Relaxed structures from a DFT study of an O vacancy near the interface of Al2O3 on 4H-SiC(0001)

They can include metastable forms and reference structures, such as a clean host or a free molecule. Learned potentials proposed many of the starting structures, and made any amorphous part.

A periodic cell (Al50C75H4O80Si75, charge +1, net moment 1 μB), relaxed in HSE06:
284
Lattice="11.0974 0 0 -0.4268 11.0892 0 0.2194 0.2714 24.2736" pbc="T T T"
C 8.173 0.785 0.125
C 10.319 3.071 0.228
C 7.308 3.732 0.219
C 4.278 4.425 0.181
C 6.482 6.642 0.228
C 0.434 8.192 0.215
C 8.678 8.899 0.247
C 5.584 9.614 0.183
C 0.053 0.077 0.287
C 5.171 1.504 0.319
C 3.425 7.5 0.272
C 2.584 10.465 0.273
C 2.211 2.324 0.373
C 1.286 5.221 0.37
C 9.457 5.963 0.431
Si 6.481 0.252 0.808
Si 8.602 2.508 0.798
Si 5.603 3.256 0.85
Si 4.736 6.177 0.77
Si 6.893 8.387 0.792
Si 0.456 1.828 0.883
Si 7.727 5.434 0.908
Si 1.703 6.999 0.872
Si 3.918 9.194 0.902
Si 0.872 9.886 0.886
Si 8.998 10.667 0.855
Si 3.487 1.058 0.986
Si 2.633 4.042 1.006
Si 9.91 7.685 0.992
Si 10.704 4.727 1.062
C 6.471 0.283 2.726
C 8.601 2.509 2.727
C 4.738 6.211 2.708
C 6.909 8.424 2.713
C 3.475 1.044 2.829
C 0.493 1.79 2.777
C 5.604 3.256 2.754
C 7.733 5.457 2.792
C 1.754 6.953 2.776
C 9.883 7.692 2.844
C 3.893 9.189 2.776
C 0.917 9.911 2.775
C 9.024 10.653 2.752
C 2.621 4.013 2.851
C 10.721 4.729 2.89
Si 1.759 0.544 3.414
Si 9.872 1.289 3.388
Si 6.894 2.015 3.364
Si 3.916 2.776 3.435
Si 8.999 4.222 3.432
Si 6.019 4.983 3.391
Si 3.051 5.747 3.419
Si 8.163 7.19 3.406
Si 5.189 7.932 3.357
Si 2.191 8.677 3.408
Si 10.303 9.427 3.412
Si 7.319 10.147 3.373
Si 4.347 10.896 3.41
Si 0.915 3.498 3.461
Si 0.066 6.467 3.461
C 1.768 0.541 5.302
C 9.877 1.289 5.287
C 6.889 2.018 5.274
C 3.911 2.764 5.318
C 0.924 3.497 5.336
C 9.017 4.235 5.316
C 6.027 4.984 5.293
C 3.055 5.73 5.314
C 0.071 6.462 5.336
C 8.167 7.197 5.299
C 5.186 7.931 5.272
C 2.199 8.674 5.301
C 10.309 9.424 5.297
C 7.318 10.147 5.274
C 4.335 10.891 5.297
Si 6.468 0.29 5.901
Si 3.479 1.033 5.919
Si 0.49 1.769 5.925
Si 8.59 2.513 5.914
Si 5.621 3.258 5.92
Si 2.635 4 5.939
Si 10.733 4.733 5.937
Si 7.738 5.474 5.922
Si 4.76 6.215 5.935
Si 1.778 6.955 5.946
Si 9.877 7.698 5.921
Si 6.888 8.426 5.912
Si 3.909 9.162 5.915
Si 0.918 9.903 5.921
Si 9.024 10.649 5.902
C 6.463 0.286 7.791
C 3.48 1.031 7.806
C 0.497 1.766 7.807
C 8.591 2.518 7.803
C 5.627 3.26 7.814
C 2.64 3.995 7.828
C 10.741 4.735 7.819
C 7.753 5.478 7.807
C 4.764 6.21 7.837
C 1.783 6.947 7.835
C 9.882 7.699 7.8
C 6.887 8.423 7.805
C 3.907 9.162 7.813
C 0.923 9.893 7.805
C 9.027 10.646 7.786
Si 8.168 0.783 8.395
Si 5.194 1.53 8.412
Si 2.205 2.269 8.432
Si 10.308 3.002 8.411
Si 9.459 5.981 8.435
Si 0.49 8.169 8.447
Si 8.594 8.922 8.425
Si 5.611 9.649 8.441
Si 2.624 10.394 8.435
Si 10.742 11.123 8.417
Si 7.326 3.771 8.45
Si 4.348 4.479 8.47
Si 1.357 5.22 8.454
Si 6.477 6.696 8.46
Si 3.487 7.446 8.473
C 8.164 0.786 10.285
C 5.186 1.536 10.3
C 2.207 2.269 10.339
C 10.305 2.997 10.287
C 9.482 5.998 10.31
C 0.497 8.157 10.347
C 8.587 8.932 10.305
C 2.617 10.401 10.333
C 10.745 11.109 10.304
C 7.338 3.787 10.369
C 4.354 4.46 10.392
C 1.367 5.204 10.357
C 6.489 6.685 10.354
C 3.484 7.45 10.387
C 5.604 9.635 10.36
Si 8.596 2.511 10.831
Si 6.453 0.285 10.868
Si 3.483 1.035 10.898
Si 0.484 1.757 10.874
Si 10.732 4.734 10.917
Si 0.918 9.874 10.945
Si 9.019 10.649 10.875
Si 5.654 3.227 10.991
Si 2.635 3.98 10.966
Si 7.821 5.527 11.024
Si 4.783 6.207 10.972
Si 1.773 6.92 10.968
Si 9.871 7.723 10.956
Si 6.895 8.406 10.985
Si 3.894 9.188 10.995
H 0.468 1.724 12.355
O 8.528 2.442 12.494
O 10.672 4.696 12.506
H 4.756 6.186 12.466
O 9.07 10.752 12.514
O 3.551 1.085 12.564
O 5.734 3.034 12.643
O 1.824 6.877 12.638
O 9.742 7.922 12.614
O 6.92 8.279 12.583
O 3.77 9.364 12.641
O 0.875 9.69 12.601
O 2.683 3.953 12.661
O 8.086 5.674 12.667
Al 7.117 2.571 13.646
Al 9.409 4.298 13.634
Al 8.126 7.466 13.558
Al 9.543 1.119 13.662
Al 1.923 8.46 13.699
Al 10.123 9.484 13.669
Al 3.973 10.909 13.668
Al 3.48 2.628 13.782
Al 2.516 5.389 13.945
O 10.242 2.708 14.152
O 7.832 1.056 14.436
O 10.431 11.194 14.391
O 4.66 1.534 14.619
O 7.807 3.873 14.588
O 8.672 8.96 14.606
O 1.969 1.781 14.678
O 2.83 7.059 14.747
O 2.623 10.159 14.655
O 3.81 4.244 14.786
O 0.419 8.817 14.792
Al 1.018 11.064 14.867
Al 0.613 2.86 15.048
O 1.206 4.575 14.979
O 9.773 5.377 15.039
O 5.156 10.327 15.079
O 7.601 6.876 15.227
Al 7.968 5.222 15.733
Al 6.633 11.18 15.681
Al 0.117 5.534 16.02
Al 3.843 9.564 16.102
Al 8.128 8.433 16.216
Al 4.692 1.353 16.337
Al 4.393 4.377 16.443
Al 2.807 7.154 16.509
O 10.973 2.407 16.633
Al 0.35 8.64 16.627
O 0.596 10.756 16.615
O 6.191 4.376 16.735
O 0.948 6.92 16.653
O 6.397 1.441 16.773
O 2.293 8.886 16.846
O 4.5 7.965 16.852
O 7.34 10.067 16.855
O 3.517 11.054 17.078
O 4.026 2.76 17.188
O 9.68 8.493 17.151
O 8.888 5.1 17.306
O 3.214 5.523 17.282
Al 0.241 0.994 17.624
Al 6.844 2.967 17.679
O 0.326 4.723 17.659
O 7.277 7.471 17.705
Al 10.033 3.581 17.761
Al 1.919 10.444 17.865
O 8.528 2.646 18.081
Al 5.614 7.77 18.226
O 1.871 1.106 18.392
Al 1.858 5.173 18.45
Al 8.635 6.517 18.365
O 9.654 11.221 18.538
O 0.57 9.091 18.603
Al 3.272 2.135 18.66
Al 7.104 10.317 18.654
O 5.529 9.484 18.872
Al 9.884 9.118 18.988
O 10.656 2.576 19.198
O 2.354 3.569 19.242
O 6.16 3.467 19.35
Al 9.133 1.448 19.394
O 9.812 7.27 19.424
O 2.673 10 19.37
O 7.359 0.823 19.504
O 4.607 1.183 19.489
O 5.353 6.46 19.528
O 8.166 9.32 19.6
O 1.672 6.445 19.697
Al 4.294 10.455 19.682
O 8.13 5.526 19.752
Al 1.762 8.426 19.847
Al 6.475 5.123 19.955
Al 0.989 2.846 20.151
Al 5.915 2.06 20.459
O 3.368 8.127 20.607
Al 9.422 6.304 20.925
O 10.191 9.719 20.929
O 1.51 1.375 21.056
Al 4.413 6.895 21.084
O 9.607 1.171 21.192
O 0.64 4.194 21.198
Al 1.494 5.816 21.445
Al 8.509 9.195 21.403
O 4.505 10.317 21.442
Al 11.142 0.265 21.5
O 1.352 9.083 21.531
O 4.41 2.559 21.6
O 3.409 5.469 21.61
O 11.009 6.843 21.744
O 8.268 7.41 21.703
O 7.201 2.34 21.783
O 6.444 5.147 21.783
O 5.723 7.877 21.862
O 9.229 4.707 22.017
Al 3.017 9.324 22.049
O 7.263 10.368 21.963
Al 2.98 1.439 22.144
Al 8.257 0.946 22.388
Al 7.65 3.958 22.529
Al 5.751 9.597 22.493
Al 3.936 4.065 22.627
Al 6.884 6.787 22.574
Al -0.009 8.513 22.553
Al 10.818 4.234 22.754
O 2.754 10.956 23.045
O 0.375 0.337 23.147
O 3.522 8.037 23.131
O 9.364 9.139 23.119
O 2.61 2.815 23.192
O 1.221 5.262 23.231
H 5.367 1.771 23.498
H 9.724 6.285 23.617

A periodic cell (Al50C75H4O80Si75), relaxed in HSE06:
284
Lattice="11.0974 0 0 -0.4268 11.0892 0 0.2194 0.2714 24.2736" pbc="T T T"
C 8.161 0.797 0.124
C 10.31 3.086 0.23
C 7.296 3.746 0.213
C 4.266 4.439 0.179
C 6.467 6.656 0.226
C 0.423 8.213 0.201
C 5.568 9.627 0.185
C 0.044 0.095 0.282
C 5.157 1.52 0.32
C 3.414 7.519 0.283
C 8.662 8.915 0.255
C 2.573 10.482 0.274
C 2.2 2.339 0.37
C 1.277 5.24 0.375
C 9.445 5.981 0.43
Si 6.467 0.267 0.807
Si 8.59 2.523 0.794
Si 5.591 3.272 0.849
Si 4.722 6.193 0.772
Si 6.878 8.402 0.794
Si 0.445 1.844 0.885
Si 7.715 5.45 0.904
Si 1.687 7.02 0.871
Si 3.904 9.214 0.909
Si 0.859 9.903 0.883
Si 8.987 10.684 0.854
Si 3.474 1.076 0.988
Si 2.621 4.058 1.005
Si 9.9 7.705 0.986
Si 10.692 4.745 1.062
C 6.454 0.304 2.725
C 8.585 2.528 2.724
C 4.72 6.231 2.708
C 6.891 8.444 2.712
C 3.458 1.066 2.831
C 0.478 1.81 2.78
C 5.587 3.276 2.753
C 7.716 5.476 2.788
C 1.734 6.976 2.775
C 9.868 7.715 2.841
C 3.874 9.213 2.781
C 0.9 9.933 2.775
C 9.011 10.675 2.752
C 2.603 4.031 2.851
C 10.703 4.748 2.889
Si 1.742 0.565 3.422
Si 9.855 1.311 3.393
Si 6.878 2.037 3.364
Si 3.898 2.796 3.441
Si 8.981 4.242 3.433
Si 6.002 5.003 3.389
Si 3.03 5.768 3.415
Si 8.147 7.21 3.401
Si 5.169 7.956 3.357
Si 2.17 8.7 3.412
Si 10.286 9.45 3.418
Si 7.303 10.171 3.372
Si 4.329 10.919 3.415
Si 0.896 3.518 3.464
Si 0.045 6.487 3.462
C 1.749 0.567 5.312
C 9.857 1.314 5.292
C 6.87 2.046 5.269
C 3.889 2.788 5.325
C 0.898 3.521 5.338
C 8.992 4.257 5.317
C 6.005 5.007 5.288
C 3.028 5.756 5.306
C 0.042 6.484 5.335
C 8.147 7.22 5.29
C 5.161 7.962 5.266
C 2.171 8.699 5.302
C 10.288 9.452 5.306
C 7.299 10.177 5.27
C 4.314 10.92 5.3
Si 6.45 0.323 5.904
Si 3.46 1.058 5.939
Si 0.466 1.795 5.938
Si 8.567 2.535 5.925
Si 5.601 3.28 5.926
Si 2.608 4.027 5.939
Si 10.705 4.755 5.945
Si 7.714 5.499 5.92
Si 4.735 6.243 5.919
Si 1.748 6.978 5.944
Si 9.853 7.723 5.924
Si 6.868 8.454 5.897
Si 3.878 9.194 5.917
Si 0.899 9.932 5.939
Si 9.001 10.679 5.916
C 6.443 0.323 7.782
C 3.46 1.061 7.827
C 0.47 1.795 7.817
C 8.563 2.541 7.812
C 5.606 3.283 7.817
C 2.607 4.029 7.819
C 10.704 4.757 7.826
C 7.72 5.511 7.804
C 4.733 6.243 7.806
C 1.741 6.971 7.826
C 9.852 7.728 7.803
C 6.866 8.458 7.775
C 3.868 9.198 7.809
C 0.903 9.926 7.828
C 9 10.682 7.802
Si 8.132 0.813 8.439
Si 5.178 1.549 8.449
Si 2.183 2.303 8.444
Si 10.274 3.022 8.435
Si 4.32 4.513 8.44
Si 9.425 6.009 8.441
Si 6.44 6.742 8.428
Si 3.446 7.47 8.446
Si 8.565 8.957 8.418
Si 5.586 9.689 8.402
Si 10.718 11.152 8.441
Si 7.308 3.8 8.458
Si 1.317 5.245 8.463
Si 0.46 8.201 8.455
Si 2.6 10.436 8.49
C 8.124 0.814 10.331
C 5.191 1.558 10.333
C 2.184 2.319 10.325
C 10.264 3.011 10.315
C 4.33 4.505 10.335
C 9.431 6.029 10.316
C 6.434 6.754 10.318
C 3.426 7.462 10.334
C 0.454 8.188 10.349
C 8.554 8.968 10.307
C 5.574 9.672 10.261
C 10.727 11.137 10.328
C 7.327 3.835 10.375
C 1.307 5.232 10.369
C 2.6 10.451 10.429
Si 0.48 1.792 10.888
Si 8.557 2.534 10.913
Si 5.638 3.282 10.92
Si 2.617 4.032 10.949
Si 10.663 4.749 10.937
Si 4.734 6.247 10.928
Si 6.844 8.475 10.893
Si 3.892 9.179 10.936
Si 8.997 10.693 10.899
Si 6.419 0.276 11.032
Si 3.481 1.137 11.017
Si 7.744 5.602 11.015
Si 1.727 6.95 10.967
Si 9.828 7.745 10.952
Si 0.888 9.891 10.998
H 0.503 1.748 12.364
H 4.734 6.235 12.417
O 10.5 4.694 12.522
O 9.056 10.743 12.537
O 3.546 1.466 12.595
O 8.477 2.471 12.586
O 5.703 3.232 12.591
O 2.798 4.104 12.62
O 7.81 5.929 12.615
O 1.772 6.902 12.623
O 9.64 7.933 12.605
O 6.784 8.56 12.596
O 4.097 9.147 12.556
O 0.785 9.625 12.64
Al 5.584 9.912 13.117
Al 4.098 2.901 13.506
Al 8.048 7.496 13.543
Al 9.479 4.016 13.741
Al 10.125 9.406 13.709
Al 9.592 1.011 13.751
Al 6.949 2.485 13.819
Al 1.777 8.334 13.798
Al 2.566 5.334 13.973
O 10.402 2.55 14.177
O 10.504 11.067 14.416
O 7.94 1.012 14.554
O 5.281 2.035 14.636
O 7.833 3.828 14.596
O 8.567 8.992 14.599
O 2.542 9.833 14.567
O 3.959 4.352 14.739
O 2.791 6.969 14.756
O 0.262 8.518 14.818
Al 1.151 10.997 14.83
O 5.414 10.144 14.928
O 2.074 1.594 14.99
O 1.289 4.467 15.002
Al 0.765 2.72 15.139
O 9.836 5.195 15.085
O 7.675 6.838 15.227
Al 8.044 5.175 15.736
Al 3.841 9.517 15.811
Al 6.705 11.148 15.772
Al 0.193 5.444 16.023
Al 4.723 1.423 16.167
Al 8.148 8.397 16.236
Al 4.469 4.368 16.425
Al 2.866 7.112 16.512
O 0.614 10.574 16.585
O 10.972 2.318 16.682
O 1.013 6.817 16.736
O 4.567 7.937 16.731
Al 0.376 8.549 16.66
O 6.249 4.336 16.758
O 3.564 11.031 16.77
O 6.383 1.328 16.861
O 2.348 8.808 16.852
O 7.405 10.029 16.927
O 4.059 2.753 17.145
O 9.687 8.413 17.171
O 8.912 5.065 17.339
O 3.286 5.492 17.291
Al 0.297 0.843 17.541
Al 6.848 2.897 17.685
O 0.363 4.633 17.656
O 7.288 7.437 17.7
Al 2.053 10.411 17.715
Al 10.048 3.524 17.775
O 8.535 2.58 18.06
Al 5.616 7.757 18.158
O 1.937 1.036 18.278
Al 1.879 5.168 18.417
Al 8.647 6.487 18.367
Al 3.284 2.115 18.597
O 0.57 9.002 18.616
O 9.722 11.198 18.572
Al 7.115 10.287 18.696
O 5.544 9.445 18.875
Al 9.906 9.058 18.999
O 2.363 3.532 19.218
O 10.604 2.627 19.288
O 2.73 9.965 19.257
Al 9.167 1.427 19.395
O 6.168 3.437 19.353
O 9.813 7.232 19.445
O 7.377 0.793 19.541
O 4.611 1.157 19.458
O 5.349 6.446 19.492
O 8.196 9.3 19.627
O 1.707 6.421 19.693
Al 4.316 10.432 19.673
O 8.12 5.518 19.767
Al 1.792 8.427 19.809
Al 6.468 5.103 19.932
Al 0.99 2.858 20.145
Al 5.912 2.035 20.453
O 3.375 8.133 20.613
Al 9.419 6.288 20.937
O 1.515 1.363 21.024
Al 4.424 6.884 21.035
O 10.207 9.677 20.979
O 9.605 1.124 21.204
O 0.675 4.194 21.217
Al 1.505 5.822 21.436
Al 8.508 9.182 21.426
O 4.501 10.317 21.436
Al 11.152 0.251 21.493
O 1.372 9.114 21.499
O 4.407 2.545 21.595
O 3.424 5.473 21.607
O 11.021 6.848 21.743
O 8.273 7.396 21.73
O 7.196 2.33 21.789
O 6.434 5.136 21.774
O 5.715 7.864 21.849
O 9.237 4.698 22.021
O 7.248 10.349 21.973
Al 2.97 1.441 22.134
Al 3.02 9.328 22.051
Al 8.247 0.932 22.384
Al 7.648 3.953 22.519
Al -0.01 8.54 22.512
Al 5.735 9.581 22.497
Al 3.939 4.065 22.62
Al 6.87 6.775 22.571
Al 10.831 4.238 22.754
O 2.758 10.965 23.047
O 0.397 0.369 23.143
O 3.528 8.068 23.148
O 9.349 9.159 23.134
O 2.606 2.817 23.188
O 1.226 5.275 23.237
H 5.35 1.786 23.5
H 9.718 6.302 23.616
